Relaxed structures: amorphous La50Ti31Hf19 oxide

A learned potential made each cell by melting and quenching, and DFT then relaxed it at 0 K.

A cell of the glass, with its volume free (Hf7La18O63Ti11), relaxed in r2SCAN+rVV10:
99
Lattice="11.1248 0 0 0 11.1248 0 0 0 11.1248" pbc="T T T"
La 9.441 0.676 0.217
La 0.7 8.808 0.192
O 10.209 3.525 0.578
La 6.373 5.647 0.567
O 9.916 7.06 0.585
O 0.712 1.368 0.658
O 7.601 10.188 0.723
O 5.717 3.284 0.835
O 1.793 4.024 0.806
O 4.054 5.874 0.787
O 5.112 0.756 0.909
O 7.952 2.072 1.434
O 7.362 7.611 1.46
O 2.287 10.346 1.473
O 1.586 6.851 1.56
Ti 0.701 2.988 1.725
O 8.533 5.235 1.762
O 10.728 10.266 1.793
O 4.932 9.267 1.858
Ti 6.222 1.704 1.961
Ti 0.96 0.185 2.24
La 3.793 3.913 2.212
Hf 9.075 3.419 2.402
Ti 8.954 7.079 2.424
Hf 6.926 9.428 2.476
O 10.387 1.741 2.676
O 2.051 2.099 2.788
La 3.827 7.412 2.772
O 5.486 5.469 2.937
O 10.97 4.315 3.031
Ti 0.895 6.093 3.042
O 6.703 0.209 3.228
La 3.941 11.117 3.224
O 5.12 2.297 3.346
O 8.661 8.85 3.328
O 10.548 7.084 3.384
O 2.344 5.059 3.794
O 6.006 8.178 4.009
O 1.465 10.956 4.051
O 8.258 2.881 4.168
O 8.329 6.272 4.158
O 1.728 7.327 4.34
La 9.362 0.644 4.466
Hf 6.364 6.124 4.581
O 3.533 9.275 4.559
O 4.378 6.59 5.12
La 1.789 2.12 5.313
Hf 1.425 9.199 5.306
O 10.538 10.05 5.432
O 3.972 0.872 5.535
La 5.992 2.491 5.572
La 9.591 4.384 5.59
La 8.889 8.206 5.643
O 10.668 2.229 5.718
O 6.791 4.591 5.762
Hf 2.617 5.873 5.769
O 3.457 3.895 5.892
Hf 4.93 8.511 5.891
O 6.529 9.894 6.017
O 6.517 7.237 6.434
O 0.651 5.353 6.47
O 2.785 7.842 6.619
O 0.113 8.064 6.679
O 1.896 10.379 6.892
O 8.498 0.733 6.997
Ti 3.981 0.386 7.346
O 9.317 6.333 7.273
O 5.726 1.002 7.475
O 2.737 1.99 7.546
O 8.644 3.664 7.549
O 4.35 9.645 7.626
Ti 7.157 10.56 7.574
Ti 3.649 3.782 7.836
Ti 11.077 6.499 7.753
O 8.523 9.272 7.793
O 3.064 5.506 7.89
La 10.669 10.363 7.921
O 5.456 3.679 8.014
La 7.016 5.6 8.033
Ti 9.053 2.072 8.211
Hf 2.467 8.855 8.378
O 10.647 1.47 8.92
O 0.967 7.581 9.025
O 6.616 10.297 9.295
O 3.93 0.513 9.372
O 11.005 5.386 9.539
O 1.461 10.274 9.464
O 7.996 1.768 9.603
O 3.347 3.464 9.677
La 1.846 1.563 9.768
O 6.286 7.093 9.783
La 5.654 2.057 9.865
O 8.269 5.211 10.114
O 3.228 8.206 10.116
La 8.11 8.508 10.242
O 10.011 9.838 10.161
La 2.457 5.778 10.305
La 4.827 9.763 10.686
Ti 9.824 5.258 10.93

A cell of the glass, with its volume free (Hf7La18O63Ti11), relaxed in r2SCAN+rVV10:
99
Lattice="11.1269 0 0 0 11.1269 0 0 0 11.1269" pbc="T T T"
Ti 9.37 7.4 0.259
O 6.07 9.198 0.37
Hf 6.083 2.658 0.471
O 10.906 6.448 0.526
O 10.317 9.269 0.574
O 0.534 2.487 0.914
La 6.19 6.95 0.952
La 9.76 4.111 1.178
O 7.884 2.722 1.398
La 3.387 4.853 1.557
O 3.946 9.972 1.611
Ti 3.241 0.592 1.69
O 8.359 7.945 1.752
O 7.755 10.674 1.779
Ti 5.947 10.23 1.883
O 5.393 3.813 2.043
O 2.346 7.606 2.087
O 5.322 0.994 2.242
Ti 9.516 9.69 2.159
O 1.639 0.14 2.255
O 3.036 2.371 2.375
O 10.189 0.167 2.529
O 1.221 4.531 2.535
Ti 1.085 2.722 2.615
O 4.834 6.492 2.862
O 5.817 8.9 3.043
O 10.345 2.779 3.231
Hf 3.792 8.228 3.321
La 8.262 1.432 3.399
O 10.532 8.832 3.416
La 0.569 6.705 3.527
Hf 4.8 2.57 3.6
O 9.722 5.594 3.611
O 6.536 3.249 4.272
O 1.281 2.004 4.426
O 3.618 3.946 4.387
La 7.785 8.009 4.421
La 0.733 10.631 4.382
O 3.241 9.861 4.506
O 8.024 10.361 4.535
O 2.871 7.13 4.817
Ti 10.717 2.464 5.138
La 4.986 5.606 5.225
O 4.277 1.345 5.261
O 9.111 3.432 5.43
O 10.123 0.85 5.508
O 5.754 7.721 5.487
O 7.492 5.428 5.646
Hf 9.607 5.468 5.643
O 9.639 7.475 5.589
O 7.212 1.484 5.931
O 0.547 5.879 5.884
Ti 3.847 10.832 5.949
Ti 7.256 3.541 5.973
Ti 7.423 10.765 6.242
La 2.641 2.83 6.328
O 5.635 10.372 6.335
O 1.947 0.308 6.36
O 0.261 3.131 6.738
O 1.283 8.839 6.716
O 5.531 3.785 6.822
Hf 2.178 6.906 6.775
O 7.824 8.897 6.846
O 2.78 5.013 7.241
Hf 6.029 8.035 7.511
O 4.051 7.305 7.623
La 10.063 8.224 7.677
O 7.911 3.282 7.849
O 9.462 5.731 7.79
Ti 1.614 10.245 7.852
O 3.596 10.629 7.882
O 7.92 0.227 8.05
La 9.823 1.652 8.236
La 5.969 1.79 8.177
O 11.012 10.59 8.259
O 6.58 6.339 8.515
O 3.667 2.604 8.569
La 0.412 4.662 8.621
O 1.058 6.924 8.586
O 6.007 9.374 8.928
La 4.443 5.101 8.996
Hf 8.068 4.924 9.121
O 1.038 2.07 9.292
O 1.917 9.544 9.729
O 8.966 8.123 9.775
O 9.687 3.945 9.879
O 6.482 3.824 9.988
Ti 2.614 2.644 10.062
La 4.235 10.102 10.065
O 2.148 4.51 10.217
La 7.886 10.328 10.206
O 9.49 0.835 10.329
O 5.98 0.918 10.467
La 1.79 7.452 10.795
O 2.885 0.885 11.049
O 4.118 6.576 10.951
La 0.371 0.267 11.108
O 4.157 3.273 11.06
O 8.188 5.884 11.12

A cell of the glass, with its volume free (Hf7La18O63Ti11), relaxed in r2SCAN+rVV10:
99
Lattice="11.1727 0 0 0 11.1727 0 0 0 11.1727" pbc="T T T"
O 5.136 4.498 0.346
O 3.496 7.78 0.299
Ti 5.725 10.96 0.341
La 10.168 0.241 0.554
O 7.472 0.454 0.723
O 0.63 2.025 1.148
O 0.604 8.072 1.149
Hf 4.78 6.211 1.27
La 2.332 9.762 1.354
O 8.976 9.332 1.592
O 3.063 1.346 1.718
O 9.227 6.603 1.72
O 6.475 7.089 1.747
La 10.872 4.079 1.753
O 2.658 5.799 1.752
O 5.616 10.323 2.073
O 7.332 3.502 2.232
La 4.941 2.79 2.337
Ti 10.311 7.91 2.287
O 0.504 10.861 2.362
Hf 7.67 10.666 2.623
Ti 1.493 1.293 2.732
O 9.1 0.898 2.79
O 5.06 5.152 3.037
O 0.281 6.49 3.324
Ti 2.084 6.586 3.335
O 2.721 8.325 3.344
La 7.531 5.759 3.383
O 6.592 1.106 3.626
O 9.472 4.207 3.657
Hf 8.33 2.499 3.796
O 1.104 2.729 3.827
O 10.031 8.819 3.914
O 2.441 0.103 3.974
La 4.69 9.462 4.302
O 7.331 9.451 4.254
O 4.315 2.523 4.473
O 2.431 5.84 4.933
La 0.905 9.59 4.893
O 6.904 3.374 4.996
O 5.396 7.292 5.202
O 9.035 6.925 5.343
Ti 8.735 8.824 5.319
Ti 5.873 1.461 5.395
La 0.137 4.488 5.446
O 9.452 2.18 5.47
La 4.633 4.648 5.467
O 4.709 0.067 5.846
La 2.547 1.614 5.864
O 3.132 9.245 6.099
O 7.259 0.863 6.318
O 9.468 10.09 6.361
O 0.762 0.024 6.553
Ti 10.52 1.251 6.671
O 2.862 3.779 6.716
O 0.549 8.239 6.7
O 0.49 2.636 6.788
O 7.047 5.636 6.797
Ti 5.931 7.234 6.883
O 5.37 2.586 6.973
O 9.538 4.775 7.044
O 7.585 8.229 6.992
Ti 8.655 6.41 7.138
La 7.785 3.1 7.237
La 2.381 7.21 7.418
Ti 3.842 10.248 7.533
O 4.68 5.86 7.589
O 0.978 5.273 7.771
O 4.978 8.429 7.895
O 3.209 0.787 8.111
O 9.67 1.202 8.222
La 7.821 10.601 8.221
Ti 2.288 4.133 8.424
La 0.192 9.636 8.64
O 5.365 10.757 8.555
Hf 5.097 1.63 8.726
O 2.885 9.298 8.801
O 7.086 1.57 9.019
O 8.982 6.627 8.96
O 3.949 3.287 9.249
O 6.842 4.238 9.246
La 10.403 4.54 9.303
O 1.203 3.126 9.432
Hf 5.066 5.06 9.465
O 0.978 7.643 9.476
O 2.922 5.643 9.634
Hf 4.608 8.709 9.933
O 9.322 9.709 9.853
O 5.583 6.872 10.284
La 2.386 1.525 10.604
O 6.41 9.469 10.551
O 0.997 10.842 10.649
O 5.137 1.521 10.929
La 8.1 7.824 10.946
Hf 1.698 6.699 10.986
O 3.988 10.369 10.999
La 7.35 2.87 11.098
O 9.554 3.24 11.129
O 0.279 5.371 11.169

A cell of the glass, with its volume free (Hf7La18O63Ti11), relaxed in r2SCAN+rVV10:
99
Lattice="11.14 0 0 0 11.14 0 0 0 11.14" pbc="T T T"
Ti 8.62 8.353 0.058
O 2.18 10.065 0.163
O 8.53 10.148 0.513
O 3.6 7.208 0.603
O 6.008 0.409 0.957
La 0.884 7.143 1.109
O 10.937 0.039 1.292
La 10.941 2.429 1.275
La 8.472 5.259 1.335
O 2.073 1.646 1.368
O 7.784 7.626 1.489
O 5.469 3.993 1.65
O 0.899 4.905 1.665
Hf 5.551 6.858 1.74
La 3.014 3.983 1.983
Hf 1.622 10.764 2.086
Ti 9.196 10.767 2.256
O 5.345 8.696 2.364
Ti 5.777 10.591 2.377
O 3.765 10.755 2.489
O 10.244 6.519 2.612
O 1.58 8.808 2.58
O 9.147 1.312 2.845
O 9.702 3.904 2.796
O 6.821 5.894 3.081
O 7.495 10.079 3.133
O 4.341 6.193 3.256
Ti 11.103 4.98 3.432
O 10.076 9.692 3.397
O 3.921 2.671 3.634
La 6.374 3.064 3.572
O 0.997 3.362 3.712
O 5.78 0.791 3.806
La 8.648 7.757 3.883
La 3.392 8.311 3.95
O 1.686 0.145 4.101
Hf 3.684 0.734 4.271
O 1.611 5.981 4.265
Ti 5.702 6.036 4.824
La 10.223 2.392 4.94
O 8.026 3.363 5.273
O 10.367 4.883 5.308
O 10.599 7.578 5.331
O 4.393 10.187 5.284
O 7.494 6.22 5.432
La 2.651 3.88 5.476
O 5.197 4.404 5.452
La 0.027 9.814 5.532
La 6.931 10.659 5.532
O 4.895 7.37 5.673
Ti 0.964 6.715 5.807
O 2.001 8.215 5.928
O 9.424 0.394 5.968
O 3.721 1.701 6.034
O 8.49 8.954 5.997
O 1.066 2.397 6.439
Hf 8.566 4.921 6.469
O 1.661 5.557 7.113
O 7.12 1.051 7.343
O 1.386 10.553 7.369
Hf 2.325 1.166 7.51
La 4.032 9.252 7.471
O 9.808 2.58 7.611
La 5.422 2.821 7.56
O 6.54 9.522 7.623
Ti 8.903 0.943 7.686
Ti 8.211 8.655 7.751
O 7.498 3.981 7.909
O 7.658 6.815 7.93
O 3.092 3.387 7.989
O 9.878 5.134 8.205
O 10.235 8.057 8.194
O 3.997 0.399 8.332
La 0.687 3.661 8.533
O 9.105 10.341 8.456
O 5.425 5.009 8.97
O 4.831 7.511 8.988
La 3.131 5.79 9.099
Ti 10.338 6.611 9.277
Ti 6.379 6.676 9.266
O 2.388 8.432 9.266
O 1.467 1.358 9.356
Hf 8.762 3.421 9.387
La 0.35 10.043 9.513
O 8.6 1.463 9.583
O 5.544 2.181 9.883
O 0.828 6.029 9.882
O 7.399 8.456 9.854
La 6.889 10.971 9.894
O 4.709 9.92 10.315
O 10.441 3.552 10.495
O 8.987 6.384 10.516
La 3.553 1.065 10.656
Ti 3.427 8.783 10.713
O 3.519 4.02 10.834
Hf 5.588 3.979 10.786
O 10.533 8.341 10.889
O 7.622 3.709 10.983
O 6.212 6.067 11.115

A cell of the glass, with its volume free (Hf6La18O63Ti12), relaxed in r2SCAN+rVV10:
99
Lattice="11.2318 0 0 0 11.2318 0 0 0 11.2318" pbc="T T T"
O 7.198 8.316 0.05
Ti 4.662 1.154 0.241
La 0.124 10.826 0.178
O 9.187 3.258 0.283
O 1.654 3.271 0.389
La 3.224 5.904 0.712
O 2.298 10.149 0.66
O 6.226 1.844 0.844
O 5.585 6.247 0.967
La 9.247 7.61 1.042
O 3.795 8.212 1.085
O 4.232 3.822 1.397
La 6.935 4.355 1.438
La 8.373 1.04 1.47
O 3.613 1.22 1.82
Ti 2.765 2.949 1.775
O 10.793 1.098 1.963
La 10.73 3.859 2.064
O 8.995 5.528 2.108
Ti 2.214 8.924 2.106
O 9.231 10.051 2.057
O 1.528 7.136 2.181
O 0.505 9.607 2.431
La 5.533 7.965 2.657
O 1.849 4.164 2.822
O 6.526 10.502 2.949
O 8.346 3.041 3.095
O 7.909 8.054 3.209
O 3.779 6.278 3.283
Ti 10.699 10.953 3.297
O 6.463 5.468 3.51
O 3.23 9.24 3.56
Ti 8.089 9.854 3.619
O 8.984 0.486 3.887
La 5.007 1.177 3.874
Hf 1.703 5.98 3.872
O 11.006 5.314 4.082
O 0.966 0.038 4.287
La 8.601 5.9 4.299
O 10.742 2.49 4.539
O 4.885 3.378 4.631
Ti 8.851 2.424 4.712
Hf 4.897 5.454 4.742
O 2.873 1.903 4.841
O 10.149 9.567 4.763
O 2.806 5.005 5.343
O 5.501 7.454 5.261
La 1.641 9.263 5.382
O 7.266 1.578 5.501
O 1.214 7.068 5.519
O 7.513 9.763 5.499
Hf 0.935 1.551 5.586
O 5.139 11.021 5.736
O 8.89 3.932 5.774
Ti 3.407 3.317 5.939
Ti 5.311 9.113 6.119
O 8.909 7.316 6.211
Hf 9.335 9.321 6.549
Ti 6.963 0.191 6.618
La 11.22 4.915 6.556
O 1.477 3.147 6.725
O 2.076 0.137 6.83
O 4.843 4.887 6.758
O 3.661 8.857 6.77
O 10.862 0.794 6.948
O 3.88 2.508 7.52
O 11.224 9.319 7.512
O 8.53 10.922 7.541
O 6.07 9.687 7.65
Ti 8.338 6.788 7.886
La 3.664 6.593 7.985
La 4.107 0.229 8.118
O 6.383 1.086 8.141
Ti 0.806 10.938 8.072
O 1.627 5.46 8.301
O 6.662 6.287 8.315
O 9.771 5.82 8.382
La 5.86 3.646 8.495
O 8.698 8.405 8.548
La 9.351 1.688 8.74
O 8.056 3.561 9.03
O 10.743 3.548 9.069
O 2.239 10.131 9.147
La 1.782 3.21 9.233
O 0.47 0.917 9.426
La 0.237 7.312 9.359
O 4.978 8.189 9.567
La 7.227 10.005 9.713
O 4.627 5.329 9.824
O 3.993 2.037 10.093
Ti 9.432 4.526 10.147
O 2.44 7.416 10.11
Hf 6.2 6.75 10.344
Hf 3.434 9.139 10.516
O 8.882 0.237 10.566
O 4.896 10.758 10.569
O 7.887 5.656 10.735
O 10.678 8.754 10.862
O 10.644 5.699 10.997

A cell of the glass, with its volume free (Hf7La18O63Ti11), relaxed in r2SCAN+rVV10:
99
Lattice="11.1143 0 0 0 11.1143 0 0 0 11.1143" pbc="T T T"
O 9.845 4.396 0.134
O 3.404 0.513 0.404
O 3.441 4.724 0.522
O 6.683 0.8 0.563
O 8.099 6.775 0.566
O 4.853 9.476 0.841
O 10.664 0.073 0.934
O 6.008 4.943 0.908
O 1.624 9.618 1.006
Hf 7.915 4.65 1.104
O 1.611 2.657 1.339
La 4.742 6.835 1.307
Hf 5.001 0.39 1.618
O 7.645 9.328 1.634
La 1.048 7.322 1.947
O 8.245 2.765 2.016
La 8.694 0.223 2.05
Hf 3.208 3.751 2.188
O 4.887 2.436 2.346
La 1.527 0.436 2.367
Hf 8.402 7.653 2.391
La 10.868 3.615 2.469
O 9.354 5.57 2.496
O 10.208 8.546 2.63
O 1.66 5.005 2.915
O 3.148 7.543 2.916
O 6.376 7.269 3.096
O 3.9 11.042 3.182
O 6.575 0.837 3.339
Ti 6.788 2.729 3.285
O 7.091 4.712 3.27
O 4.211 5.108 3.437
O 10.714 1.622 3.676
O 2.689 2.203 3.87
Ti 8.789 5.23 4.303
O 1.418 10.337 4.378
O 9.072 10.812 4.38
Ti 4.37 1.688 4.523
Ti 2.528 5.907 4.471
Hf 5.81 6.011 4.53
O 8.822 7.134 4.482
O 8.277 2.86 4.629
O 1.312 7.243 4.644
La 3.4 9.127 4.576
O 5.706 3.005 4.84
O 10.33 4.531 4.792
Ti 9.349 1.436 5.08
La 10.677 8.834 5.066
La 6.904 10.164 5.401
O 4.731 0.172 5.53
O 3.989 6.532 5.511
O 7.485 5.348 5.743
O 6.292 7.665 5.735
La 1.452 1.174 5.846
O 2.022 4.665 5.833
O 3.697 2.367 6.262
O 10.46 1.893 6.448
O 7.944 0.932 6.481
O 8.735 9.141 6.559
Hf 8.122 7.226 6.679
O 2.974 9.247 6.832
La 7.131 3.232 6.87
O 0.306 10.263 6.903
Hf 3.525 4.207 7.149
La 11.05 4.595 7.12
O 9.977 6.619 7.125
O 5.385 4.798 7.41
O 5.805 9.646 7.437
La 4.816 7.628 7.761
La 4.655 0.383 7.933
O 2.287 0.611 7.961
Ti 1.728 9.833 8.023
La 9.424 10.919 8.149
O 8.925 4.253 8.282
O 3.09 5.961 8.393
O 7.566 7.344 8.548
O 1.185 8.113 8.585
O 5.934 2.265 8.842
O 3.209 3.269 8.844
O 0.012 2.91 9.038
O 7.09 11.004 9.23
O 0.549 5.579 9.35
O 3.459 9.733 9.355
Ti 1.873 6.755 9.519
O 0.639 10.63 9.622
La 9.649 6.777 9.687
O 8.998 1.523 9.806
Ti 9.487 3.343 9.762
La 5.187 4.527 9.944
La 1.782 1.898 10.025
Ti 7.141 1.51 10.052
O 5.356 7.076 10.071
O 9.344 9.368 10.058
La 6.912 8.923 10.398
O 7.527 3.505 10.496
Ti 10.975 9.713 10.961
O 2.769 7.585 11.058
O 0.059 7.795 11.055
Ti 3.205 9.489 11.101
